Relaxed point defects in BaBi2O6 (P-31m)

Each is one defect in a periodic cell, named by the atoms that it adds and removes. Nearby atoms may have rearranged, and its site needn't be the most stable one. Unless it was free, the lattice is the bulk crystal's, which may come from another functional.

One Bi vacancy (Ba6Bi11O36, charge -2, atomic moments summing to 0.9 μB), loosely relaxed in r2SCAN:
53
Lattice="8.4089 4.8549 0 0 9.7098 0 0 0 11.5613" pbc="T T T"
Ba 2.861 4.936 0.063
Ba 8.233 5.052 0.13
Ba 5.704 9.489 0.06
O 6.958 7.106 1.08
O 2.029 2.955 1.469
O 4.28 7.872 1.47
O 5.011 4.894 1.62
O 1.618 6.679 1.596
O 7.348 12.717 1.722
O 1.874 9.705 1.784
O 4.774 11.351 1.933
Bi 5.737 6.742 2.661
Bi 2.805 1.668 2.778
Bi 2.69 8.023 2.801
Bi 8.248 11.113 2.83
Bi 5.641 3.374 2.922
O 6.374 8.337 3.793
O 6.454 5.122 3.895
O 3.945 6.7 3.898
O 3.834 3.135 4.047
O 0.246 3.865 3.952
O 1.135 7.389 4.145
O 3.258 9.687 4.062
O 1.185 1.768 4.347
O 6.716 11.94 4.32
O 0.876 3.079 4.87
Ba 2.855 5.059 5.642
Ba 5.483 9.844 5.595
Ba 8.378 14.217 5.607
O 7.368 6.654 7.329
O 4.463 7.833 7.322
O 4.915 4.806 7.382
O 2.113 9.725 7.447
O 7.748 9.752 7.391
O 1.835 3.114 7.49
O 1.674 6.733 7.453
O 4.527 11.544 7.493
O 7.315 12.713 7.514
Bi 0.001 3.235 8.523
Bi 5.596 6.475 8.495
Bi 2.789 8.103 8.637
Bi 2.782 1.622 8.672
Bi 5.575 3.228 8.684
Bi 8.378 11.323 8.704
O 6.627 7.914 9.645
O 0.982 1.801 9.756
O 6.239 4.9 9.78
O 3.891 6.693 9.752
O 3.525 9.703 9.832
O 3.84 3.016 9.877
O 0.599 4.813 9.858
O 1.059 7.878 9.86
O 6.629 11.533 9.889

One Bi vacancy (Ba6Bi11O36, atomic moments summing to 0.8 μB), loosely relaxed in r2SCAN:
53
Lattice="8.4089 4.8549 0 0 9.7098 0 0 0 11.5613" pbc="T T T"
Ba 3.12 5.046 0.075
Ba 5.369 9.808 0.064
Ba 8.353 14.263 0.063
O 1.17 3.04 1.127
O 7.571 6.889 1.361
O 4.475 7.738 1.512
O 8.323 8.053 1.543
O 2.189 9.664 1.544
O 5.377 5.002 1.65
O 1.704 6.62 1.677
O 4.485 11.733 1.749
O 7.3 12.441 1.789
Bi 2.707 1.7 2.844
Bi 2.757 8.057 2.783
Bi 5.749 6.721 2.901
Bi 5.664 3.361 3.011
Bi 8.36 11.094 3.046
O 6.54 8.369 3.705
O 3.924 6.761 4.002
O 3.327 9.736 4.019
O 3.854 3.284 4.06
O 6.459 5.093 4.082
O 1.11 7.689 4.094
O 6.681 11.846 4.377
O 0.647 2.431 4.614
O 0.638 3.621 4.972
Ba 5.479 9.745 5.706
Ba 8.346 14.192 5.842
Ba 3.097 5.073 5.862
O 1.641 6.751 7.419
O 4.515 7.728 7.351
O 2.169 9.732 7.403
O 1.8 3.107 7.546
O 5.062 4.798 7.52
O 7.405 6.657 7.499
O 7.693 9.699 7.557
O 4.562 11.569 7.557
O 7.33 12.672 7.634
Bi 2.815 8.087 8.575
Bi 2.787 1.62 8.679
Bi 0.022 3.224 8.717
Bi 5.651 6.477 8.67
Bi 0.013 6.417 8.771
Bi 5.606 12.913 8.819
O 1.018 1.721 9.834
O 3.87 6.707 9.782
O 3.511 9.674 9.787
O 0.749 4.818 9.94
O 1.146 7.827 9.864
O 6.637 7.928 9.855
O 3.865 2.926 9.992
O 6.178 4.88 9.987
O 6.738 11.594 10.05

One Bi vacancy (Ba6Bi11O36, charge +2, atomic moments summing to 0.9 μB), loosely relaxed in r2SCAN:
53
Lattice="8.4089 4.8549 0 0 9.7098 0 0 0 11.5613" pbc="T T T"
Ba 3.075 5.104 0.025
Ba 5.251 10.035 0.039
Ba 8.375 14.141 0.024
O 8.153 7.683 0.728
O 1.091 3.831 1.431
O 1.575 7.003 1.419
O 7.944 6.835 1.622
O 4.43 8.106 1.647
O 7.087 12.503 1.65
O 5.095 5.049 1.784
O 4.171 11.884 1.81
O 1.787 9.999 1.933
O 1.155 3.415 2.662
Bi 2.666 8.178 2.771
Bi 8.299 11.169 2.791
Bi 5.537 3.342 3.017
Bi 5.646 6.697 3
Bi 2.658 1.738 3.22
O 3.791 6.85 3.985
O 0.991 7.683 3.988
O 6.55 11.605 4.137
O 3.324 9.707 4.152
O 3.81 3.111 4.318
O 6.15 4.923 4.255
O 1.128 1.969 5.024
O 1.087 3.118 5.711
Ba 3.088 5.187 5.8
Ba 5.39 9.913 5.838
Ba 8.302 14.18 5.781
O 1.626 3.05 7.196
O 1.571 6.819 7.316
O 4.473 7.76 7.334
O 7.613 9.737 7.439
O 2.164 9.761 7.359
O 7.304 6.664 7.458
O 4.496 11.627 7.543
O 7.207 12.664 7.529
O 4.933 4.83 7.567
Bi 2.756 8.091 8.532
Bi 8.275 8.124 8.62
Bi 8.362 11.312 8.65
Bi 5.575 6.5 8.676
Bi 2.771 11.298 8.659
Bi 5.575 3.263 8.808
O 1.002 1.861 9.71
O 0.763 4.823 9.733
O 3.799 6.745 9.767
O 1.072 7.838 9.771
O 6.551 7.992 9.818
O 3.389 9.675 9.814
O 3.803 2.941 9.951
O 6.164 4.918 9.995
O 6.716 11.619 9.987
